Relaxed structures: I4/mcm Zr2Ni(211) on R-3m TlBiS2(0001)

2 cells of Zr2Ni(211) on 6 of TlBiS2(0001), with [01-1] along [1-210]; the film is strained by +3.3% and −1.9% in the plane and −0.9% along its normal. The learned potential PET-MAD placed the film on the substrate, for up to three pairs of terminations. DFT then relaxed up to 6 Å on each side of the interface, with the rest of the substrate held and the rest of the film rigid, and the same atoms of each slab alone.

The interface (18 Bi, 20 Ni, 36 S, 18 Tl and 40 Zr atoms), relaxed in r2SCAN+rVV10:
132
Lattice="-8.201 0 0 -2.0503 -10.6534 0 0 0 48" pbc="T T F"
Tl -8.255 -7.135 6.749
Tl -2.105 -3.583 6.749
Tl -4.155 -0.032 6.749
S -6.221 -8.324 8.59
S -1.997 -8.249 8.644
S -8.271 -4.773 8.59
S -4.048 -4.698 8.644
S -2.12 -1.221 8.59
S -6.098 -1.146 8.644
Bi -8.22 -9.475 10.177
Bi -4.114 -9.471 10.186
Bi -6.164 -5.92 10.186
Bi -2.069 -5.924 10.177
Bi -8.215 -2.369 10.186
Bi -4.119 -2.373 10.177
S -4.167 -7.137 11.732
S -6.217 -3.586 11.732
S -0.066 -0.035 11.732
S -6.086 -10.61 11.769
S -8.136 -7.059 11.769
S -1.985 -3.508 11.769
Tl -6.151 -8.286 13.866
Tl -2.05 -8.286 13.866
Tl -8.201 -4.735 13.866
Tl -4.101 -4.735 13.866
Tl -6.151 -1.184 13.866
Tl -2.05 -1.184 13.866
S -8.201 -9.47 15.972
S -4.101 -9.47 15.972
S -6.151 -5.919 15.972
S -2.05 -5.919 15.972
S -8.201 -2.367 15.972
S -4.101 -2.367 15.972
Bi -8.201 -7.102 17.541
Bi -4.101 -7.102 17.541
Bi -6.151 -3.551 17.541
Bi -2.05 -3.551 17.541
Bi -4.101 0 17.541
Bi 0 0 17.541
S -6.151 -8.286 19.111
S -2.05 -8.286 19.111
S -8.201 -4.735 19.111
S -4.101 -4.735 19.111
S -6.151 -1.184 19.111
S -2.05 -1.184 19.111
Tl -8.201 -9.47 21.217
Tl -4.101 -9.47 21.217
Tl -6.151 -5.919 21.217
Tl -2.05 -5.919 21.217
Tl -8.201 -2.367 21.217
Tl -4.101 -2.367 21.217
S -4.022 -7.006 23.207
S -0.132 -0.114 23.241
S -6.056 -10.626 23.335
S -6.205 -3.633 23.291
S -8.187 -7.413 23.381
S -2.231 -3.494 23.446
Bi -2.119 -1.178 24.636
Bi -4.432 -4.733 24.721
Bi -6.084 -1.049 24.739
Bi -2.127 -7.866 24.785
Bi -6.833 -6.997 25.7
Bi -1.067 -5.178 25.89
S -4.35 -2.421 26.419
S -7.931 -2.155 26.673
Tl -7.602 -9.754 27.063
S -2.158 -9.392 27.73
S -4.99 -10.082 27.958
S -4.609 -6.789 28.123
S -6.754 -4.793 28.277
Zr -6.004 -2.398 28.356
Zr -1.062 -1.036 28.419
Tl -2.025 -6.01 28.542
Zr -6.925 -7.311 29.307
Tl -3.021 -2.999 29.52
Zr -3.64 -8.512 29.67
Zr -9.059 -9.861 29.816
Zr -8.45 -4.06 29.946
Zr -6.094 -10.634 30.105
Zr -5.037 -5.158 30.184
Ni -7.547 -1.751 30.352
Ni -9.135 -7.314 30.523
Ni -7.443 -8.852 31.588
Ni -6.435 -3.515 31.702
Zr -1.36 -0.373 31.752
Zr -2.431 -5.644 31.902
Zr -5.025 -7.998 32.243
Zr -7.425 -6.06 32.259
Zr -3.963 -2.689 32.278
Zr -6.35 -0.828 32.433
Zr -1.792 -8.579 32.712
Ni -5.899 -10.615 32.802
Zr -0.756 -3.237 32.847
Ni -4.895 -5.238 32.881
Ni -2.309 -1.563 34.126
Ni -3.329 -6.9 34.152
Zr -7.438 -8.916 34.383
Zr -6.405 -3.59 34.424
Zr -4.255 -9.492 34.818
Zr -9.018 -5.946 34.797
Zr -3.23 -4.166 34.818
Zr -7.992 -0.619 34.797
Zr -5.797 -6.518 35.208
Zr -4.772 -1.191 35.208
Ni -1.75 -8.539 35.43
Ni -0.725 -3.213 35.43
Ni -8.363 -10.173 36.668
Ni -7.338 -4.846 36.668
Zr -3.298 -6.851 36.944
Zr -2.273 -1.524 36.944
Zr -5.848 -9.181 37.328
Zr -8.29 -7.442 37.328
Zr -4.822 -3.854 37.328
Zr -7.265 -2.115 37.328
Zr -2.673 -9.787 37.731
Zr -1.648 -4.46 37.731
Ni -5.75 -6.451 38.014
Ni -4.724 -1.124 38.014
Zr -8.338 -10.104 39.333
Ni -4.17 -8.037 39.318
Zr -7.313 -4.777 39.333
Ni -3.144 -2.711 39.318
Zr -1.587 -7.166 39.833
Zr -4.072 -5.34 39.786
Zr -0.562 -1.839 39.833
Zr -3.047 -0.013 39.786
Zr -6.628 -7.671 40.132
Zr -5.603 -2.345 40.132
Ni -2.657 -9.723 40.338
Ni -1.632 -4.396 40.338
Ni -8.216 -5.89 41.374
Ni -7.191 -0.563 41.374

The strained slab of I4/mcm Zr2Ni(211) alone (20 Ni and 40 Zr atoms), relaxed in r2SCAN+rVV10:
60
Lattice="-8.201 0 0 -2.0503 -10.6534 0 0 0 25.6" pbc="T T F"
Zr -6.777 -7.674 6.915
Zr -5.752 -2.347 6.916
Zr -9.28 -10.159 7.231
Zr -8.256 -4.832 7.231
Zr -3.347 -8.164 7.3
Zr -2.322 -2.839 7.301
Ni -9.099 -7.48 7.723
Zr -5.077 -5.362 7.68
Ni -8.074 -2.153 7.724
Zr -4.052 -0.035 7.68
Ni -7.578 -9.045 8.976
Ni -6.553 -3.719 8.976
Zr -2.492 -5.675 9.224
Zr -1.467 -0.348 9.223
Zr -5.044 -8.001 9.588
Zr -4.019 -2.675 9.588
Zr -7.5 -6.293 9.678
Zr -6.474 -0.966 9.678
Zr -1.862 -8.612 10.044
Zr -0.837 -3.285 10.045
Ni -5.99 -10.6 10.294
Ni -4.966 -5.273 10.294
Ni -3.376 -6.914 11.555
Ni -2.351 -1.587 11.555
Zr -7.517 -8.928 11.723
Zr -6.492 -3.601 11.723
Zr -9.067 -5.955 12.131
Zr -8.042 -0.628 12.131
Zr -4.305 -9.501 12.153
Zr -3.28 -4.174 12.153
Zr -5.846 -6.527 12.543
Zr -4.821 -1.2 12.543
Ni -1.8 -8.548 12.765
Ni -0.775 -3.221 12.765
Ni -8.412 -10.182 14.003
Ni -7.387 -4.855 14.003
Zr -3.348 -6.86 14.279
Zr -2.323 -1.533 14.279
Zr -5.897 -9.19 14.663
Zr -8.339 -7.45 14.663
Zr -4.872 -3.863 14.663
Zr -7.314 -2.124 14.663
Zr -2.723 -9.796 15.066
Zr -1.698 -4.469 15.066
Ni -5.799 -6.46 15.348
Ni -4.774 -1.133 15.348
Zr -8.387 -10.113 16.668
Ni -4.219 -8.046 16.652
Zr -7.362 -4.786 16.668
Ni -3.194 -2.719 16.652
Zr -4.121 -5.348 17.121
Zr -3.096 -0.021 17.121
Zr -1.637 -7.175 17.168
Zr -0.612 -1.848 17.168
Zr -6.678 -7.68 17.466
Zr -5.653 -2.353 17.466
Ni -2.706 -9.731 17.673
Ni -1.681 -4.405 17.673
Ni -8.265 -5.899 18.708
Ni -7.24 -0.572 18.708

The interface (18 Bi, 20 Ni, 36 S, 18 Tl and 40 Zr atoms), relaxed in r2SCAN+rVV10:
132
Lattice="-8.201 0 0 -2.0503 -10.6534 0 0 0 48" pbc="T T F"
Tl -8.255 -7.135 7.309
Tl -2.105 -3.583 7.309
Tl -4.155 -0.032 7.309
S -6.221 -8.324 9.151
S -1.997 -8.249 9.205
S -8.271 -4.773 9.151
S -4.048 -4.698 9.205
S -2.12 -1.221 9.151
S -6.098 -1.146 9.205
Bi -8.22 -9.475 10.738
Bi -4.114 -9.471 10.746
Bi -6.164 -5.92 10.746
Bi -2.069 -5.924 10.738
Bi -8.215 -2.369 10.746
Bi -4.119 -2.373 10.738
S -6.086 -10.61 12.329
S -8.136 -7.059 12.329
S -4.167 -7.137 12.292
S -6.217 -3.586 12.292
S -1.985 -3.508 12.329
S -0.066 -0.035 12.292
Tl -6.151 -8.286 14.426
Tl -2.05 -8.286 14.426
Tl -8.201 -4.735 14.426
Tl -4.101 -4.735 14.426
Tl -6.151 -1.184 14.426
Tl -2.05 -1.184 14.426
S -8.201 -9.47 16.532
S -4.101 -9.47 16.532
S -6.151 -5.919 16.532
S -2.05 -5.919 16.532
S -8.201 -2.367 16.532
S -4.101 -2.367 16.532
Bi -8.201 -7.102 18.101
Bi -4.101 -7.102 18.101
Bi -6.151 -3.551 18.101
Bi -2.05 -3.551 18.101
Bi -4.101 0 18.101
Bi 0 0 18.101
S -6.151 -8.286 19.671
S -2.05 -8.286 19.671
S -8.201 -4.735 19.671
S -4.101 -4.735 19.671
S -6.151 -1.184 19.671
S -2.05 -1.184 19.671
Tl -8.201 -9.47 21.777
Tl -4.101 -9.47 21.777
Tl -6.151 -5.919 21.777
Tl -2.05 -5.919 21.777
Tl -8.201 -2.367 21.777
Tl -4.101 -2.367 21.777
S -6.124 -3.649 23.758
S -3.717 -7.101 23.938
S -2.029 -3.578 23.925
S -8.209 -6.88 23.999
S -4.607 -0.252 23.984
S -8.139 -0.066 24.03
Bi -6.215 -8.466 25.132
Bi -2.03 -1.203 25.293
Bi -6.397 -1.583 25.398
Bi -3.522 -4.979 25.555
Bi -2 -8.048 25.724
Bi -6.997 -5.318 25.794
S -4.185 -9.403 26.902
S -3.957 -2.188 27.375
Tl -1.208 -5.277 27.678
Tl -0.979 -2.03 27.918
Tl -7.014 -8.281 27.969
S -6.49 -0.18 28.078
S -4.22 -6.078 28.484
S -6.489 -3.719 28.716
S -1.95 -8.087 28.753
Zr -3.507 -3.692 29.435
Zr -4.466 -0.693 29.528
Zr -4.316 -8.838 29.555
Ni -7.146 -1.684 29.609
Ni -8.459 -6.913 29.669
Zr -6.075 -5.935 30.122
Zr -9.217 -9.739 30.259
Zr -8.479 -4.061 30.282
Zr -2.682 -6.46 30.64
Ni -6.734 -8.591 30.66
Ni -5.71 -3.198 30.788
Zr -1.574 -1.196 30.773
Ni -5.213 -10.147 31.844
Ni -4.215 -4.796 32.004
Zr -8.311 -6.833 32.309
Zr -7.298 -1.514 32.335
Zr -4.157 -2.021 32.515
Zr -5.114 -7.421 32.639
Zr -2.71 -9.207 32.664
Zr -1.762 -3.893 32.725
Zr -7.582 -9.696 33.052
Zr -6.669 -4.414 33.068
Ni -2.625 -6.464 33.294
Ni -1.632 -1.132 33.326
Ni -9.221 -8.092 34.56
Ni -8.199 -2.756 34.587
Zr -5.149 -10.096 34.769
Zr -4.124 -4.769 34.769
Zr -6.694 -7.12 35.163
Zr -9.108 -5.339 35.185
Zr -5.669 -1.793 35.163
Zr -8.083 -0.013 35.185
Zr -3.473 -7.692 35.575
Zr -2.448 -2.365 35.575
Ni -7.628 -9.713 35.796
Ni -6.603 -4.386 35.796
Ni -5.023 -6.024 37.05
Ni -3.998 -0.698 37.05
Zr -9.162 -8.027 37.293
Zr -8.137 -2.7 37.293
Zr -3.539 -10.359 37.672
Zr -5.975 -8.618 37.733
Zr -2.514 -5.032 37.672
Zr -4.949 -3.291 37.733
Zr -7.494 -5.628 38.125
Zr -6.468 -0.301 38.125
Ni -3.437 -7.622 38.347
Ni -2.412 -2.295 38.347
Ni -1.862 -9.157 39.654
Zr -4.974 -5.923 39.721
Ni -0.837 -3.831 39.654
Zr -3.949 -0.597 39.721
Zr -1.769 -6.476 40.127
Zr -0.744 -1.149 40.127
Zr -7.546 -8.323 40.154
Zr -6.521 -2.997 40.154
Zr -4.255 -8.917 40.442
Zr -3.23 -3.59 40.442
Ni -7.503 -5.572 40.662
Ni -6.478 -0.246 40.662

The strained slab of I4/mcm Zr2Ni(211) alone (20 Ni and 40 Zr atoms), relaxed in r2SCAN+rVV10:
60
Lattice="-8.201 0 0 -2.0503 -10.6534 0 0 0 24" pbc="T T F"
Ni -8.325 -6.896 6.542
Ni -7.301 -1.569 6.542
Zr -4.41 -8.809 6.757
Zr -3.385 -3.482 6.757
Zr -5.878 -5.939 7.047
Zr -4.853 -0.612 7.048
Zr -9.33 -9.444 7.087
Zr -8.305 -4.118 7.087
Ni -6.795 -8.622 7.504
Zr -2.696 -6.493 7.508
Ni -5.77 -3.296 7.504
Zr -1.671 -1.167 7.508
Ni -5.236 -10.156 8.832
Ni -4.211 -4.83 8.832
Zr -8.331 -6.866 9.055
Zr -7.306 -1.539 9.056
Zr -2.708 -9.165 9.463
Zr -5.147 -7.423 9.519
Zr -1.683 -3.839 9.463
Zr -4.122 -2.096 9.519
Zr -7.705 -9.784 9.885
Zr -6.68 -4.457 9.885
Ni -2.607 -6.434 10.138
Ni -1.582 -1.107 10.138
Ni -9.214 -8.083 11.393
Ni -8.189 -2.756 11.393
Zr -5.161 -10.096 11.592
Zr -4.136 -4.769 11.592
Zr -6.706 -7.12 11.986
Zr -9.12 -5.339 12.007
Zr -5.681 -1.793 11.986
Zr -8.095 -0.013 12.007
Zr -3.485 -7.691 12.398
Zr -2.46 -2.365 12.398
Ni -7.64 -9.713 12.619
Ni -6.615 -4.386 12.619
Ni -5.035 -6.024 13.873
Ni -4.01 -0.698 13.873
Zr -9.174 -8.027 14.115
Zr -8.149 -2.7 14.115
Zr -3.551 -10.359 14.495
Zr -2.526 -5.032 14.495
Zr -5.987 -8.618 14.555
Zr -4.962 -3.291 14.555
Zr -7.506 -5.628 14.948
Zr -6.481 -0.301 14.948
Ni -3.449 -7.621 15.17
Ni -2.424 -2.295 15.17
Ni -1.874 -9.157 16.476
Zr -4.986 -5.923 16.544
Ni -0.849 -3.83 16.476
Zr -3.961 -0.597 16.544
Zr -7.558 -8.323 16.977
Zr -1.781 -6.476 16.95
Zr -6.533 -2.997 16.977
Zr -0.756 -1.149 16.95
Zr -4.267 -8.917 17.265
Zr -3.242 -3.59 17.265
Ni -7.515 -5.572 17.484
Ni -6.49 -0.246 17.484

The interface (18 Bi, 20 Ni, 36 S, 18 Tl and 40 Zr atoms), relaxed in r2SCAN+rVV10:
132
Lattice="-8.201 0 0 -2.0503 -10.6534 0 0 0 48" pbc="T T F"
Tl -8.255 -7.135 7.321
Tl -2.105 -3.583 7.321
Tl -4.155 -0.032 7.321
S -6.221 -8.324 9.162
S -1.997 -8.249 9.216
S -8.271 -4.773 9.162
S -4.048 -4.698 9.216
S -2.12 -1.221 9.162
S -6.098 -1.146 9.216
Bi -8.22 -9.475 10.749
Bi -2.069 -5.924 10.749
Bi -4.119 -2.373 10.749
Bi -4.114 -9.471 10.758
Bi -6.164 -5.92 10.758
Bi -8.215 -2.369 10.758
S -6.086 -10.61 12.341
S -8.136 -7.059 12.341
S -4.167 -7.137 12.304
S -6.217 -3.586 12.304
S -1.985 -3.508 12.341
S -0.066 -0.035 12.304
Tl -6.151 -8.286 14.437
Tl -2.05 -8.286 14.437
Tl -8.201 -4.735 14.437
Tl -4.101 -4.735 14.437
Tl -6.151 -1.184 14.437
Tl -2.05 -1.184 14.437
S -8.201 -9.47 16.543
S -4.101 -9.47 16.543
S -6.151 -5.919 16.543
S -2.05 -5.919 16.543
S -8.201 -2.367 16.543
S -4.101 -2.367 16.543
Bi -8.201 -7.102 18.113
Bi -4.101 -7.102 18.113
Bi -6.151 -3.551 18.113
Bi -2.05 -3.551 18.113
Bi -4.101 0 18.113
Bi 0 0 18.113
S -6.151 -8.286 19.682
S -2.05 -8.286 19.682
S -8.201 -4.735 19.682
S -4.101 -4.735 19.682
S -6.151 -1.184 19.682
S -2.05 -1.184 19.682
Tl -8.201 -9.47 21.788
Tl -4.101 -9.47 21.788
Tl -6.151 -5.919 21.788
Tl -2.05 -5.919 21.788
Tl -8.201 -2.367 21.788
Tl -4.101 -2.367 21.788
S -6.11 -10.526 23.728
S -6.155 -3.53 23.691
S -1.96 -3.612 23.753
S -4.273 -7.064 23.865
S -2.318 -10.022 24.215
S -7.955 -7.212 24.521
Bi -2.125 -1.484 25.138
Bi -5.835 -8.464 25.332
Bi -4.465 -4.912 25.496
Bi -6.542 -0.637 25.643
Bi -7.543 -4.743 25.699
Bi -1.678 -8.339 26.213
S -4.364 -2.237 26.42
Tl -8.211 -2.043 27.772
Ni -9.393 -10.135 28.233
S -3.373 -9.739 28.238
Tl -4.263 -6.737 28.178
S -2.361 -4.564 28.375
S -8.347 -6.926 28.529
Ni -8.212 -4.665 28.533
Tl -3.039 -1.551 28.478
S -7.209 -9.867 28.613
S -6.12 -3.879 28.909
Ni -2.63 -8.401 29.78
Ni -1.548 -3.129 29.895
Zr -5.752 -1.248 29.958
Zr -6.568 -6.306 30.219
Zr -5.194 -9.356 30.272
Zr -1.621 -5.931 30.449
Zr -4.069 -4.061 30.419
Zr -0.661 -0.59 30.423
Zr -8.383 -8.829 30.717
Ni -4.154 -6.831 30.984
Zr -7.443 -3.499 31.086
Ni -3.228 -1.495 31.056
Ni -6.872 -10.531 32.194
Ni -5.769 -5.19 32.362
Zr -2.721 -8.555 32.492
Zr -1.728 -3.218 32.613
Zr -5.931 -8.016 32.926
Zr -7.261 -0.794 32.926
Zr -8.346 -6.187 32.97
Zr -4.864 -2.597 32.983
Zr -3.376 -5.639 33.331
Zr -2.364 -0.26 33.293
Ni -8.445 -8.896 33.526
Ni -7.41 -3.579 33.663
Ni -1.835 -7.286 34.828
Ni -0.81 -1.959 34.828
Zr -6.91 -10.592 35.05
Zr -5.885 -5.265 35.05
Zr -4.34 -8.242 35.444
Zr -3.315 -2.915 35.444
Zr -10.127 -10.022 35.465
Zr -9.102 -4.695 35.465
Zr -7.568 -7.67 35.889
Zr -6.543 -2.343 35.889
Ni -3.402 -5.651 36.075
Ni -2.376 -0.324 36.075
Ni -6.003 -9.352 37.318
Ni -4.978 -4.025 37.318
Zr -1.888 -7.368 37.568
Zr -0.863 -2.041 37.568
Zr -8.521 -10.335 37.944
Zr -7.495 -5.008 37.944
Zr -5.024 -6.75 38.039
Zr -3.999 -1.424 38.039
Zr -3.555 -9.737 38.405
Zr -2.53 -4.41 38.405
Ni -7.565 -7.793 38.617
Ni -6.539 -2.466 38.617
Ni -9.095 -6.264 39.852
Ni -8.07 -0.938 39.852
Zr -6.12 -9.459 39.95
Zr -5.095 -4.132 39.95
Zr -9.343 -9.016 40.412
Zr -3.298 -6.898 40.358
Zr -8.318 -3.689 40.412
Zr -2.272 -1.571 40.358
Zr -6.738 -6.463 40.711
Zr -5.712 -1.137 40.711

The strained slab of I4/mcm Zr2Ni(211) alone (20 Ni and 40 Zr atoms), relaxed in r2SCAN+rVV10:
60
Lattice="-8.201 0 0 -2.0503 -10.6534 0 0 0 25.6" pbc="T T F"
Ni -9.357 -9.824 6.938
Ni -8.332 -4.497 6.938
Ni -2.79 -8.364 7.94
Ni -1.765 -3.038 7.94
Zr -6.75 -6.315 8.147
Zr -5.725 -0.988 8.147
Zr -5.247 -9.317 8.461
Zr -1.731 -5.818 8.461
Zr -4.222 -3.991 8.461
Zr -0.706 -0.491 8.461
Ni -4.312 -6.669 8.942
Ni -3.287 -1.342 8.942
Zr -8.439 -8.722 8.953
Zr -7.414 -3.395 8.953
Ni -6.909 -10.413 10.253
Ni -5.884 -5.087 10.253
Zr -2.805 -8.427 10.524
Zr -1.78 -3.1 10.524
Zr -5.948 -7.816 10.955
Zr -8.416 -6.066 10.971
Zr -4.923 -2.489 10.955
Zr -7.391 -0.74 10.971
Zr -3.431 -5.489 11.327
Zr -2.406 -0.163 11.327
Ni -8.485 -8.801 11.618
Ni -7.46 -3.474 11.618
Ni -1.876 -7.168 12.826
Ni -0.851 -1.842 12.826
Zr -6.951 -10.474 13.048
Zr -5.926 -5.147 13.048
Zr -4.381 -8.124 13.442
Zr -3.356 -2.797 13.442
Zr -1.967 -9.904 13.463
Zr -0.942 -4.578 13.463
Zr -7.609 -7.552 13.887
Zr -6.584 -2.225 13.887
Ni -3.443 -5.533 14.073
Ni -2.417 -0.207 14.073
Ni -6.045 -9.234 15.316
Ni -5.019 -3.907 15.316
Zr -1.929 -7.25 15.566
Zr -0.904 -1.924 15.566
Zr -8.562 -10.217 15.942
Zr -7.536 -4.89 15.942
Zr -5.065 -6.633 16.038
Zr -4.04 -1.306 16.038
Zr -3.596 -9.619 16.403
Zr -2.571 -4.292 16.403
Ni -7.606 -7.675 16.615
Ni -6.58 -2.349 16.615
Zr -6.161 -9.341 17.948
Ni -9.136 -6.147 17.85
Zr -5.136 -4.014 17.948
Ni -8.111 -0.82 17.85
Zr -9.384 -8.898 18.41
Zr -3.339 -6.78 18.357
Zr -8.359 -3.571 18.41
Zr -2.314 -1.454 18.357
Zr -6.779 -6.346 18.709
Zr -5.754 -1.019 18.709
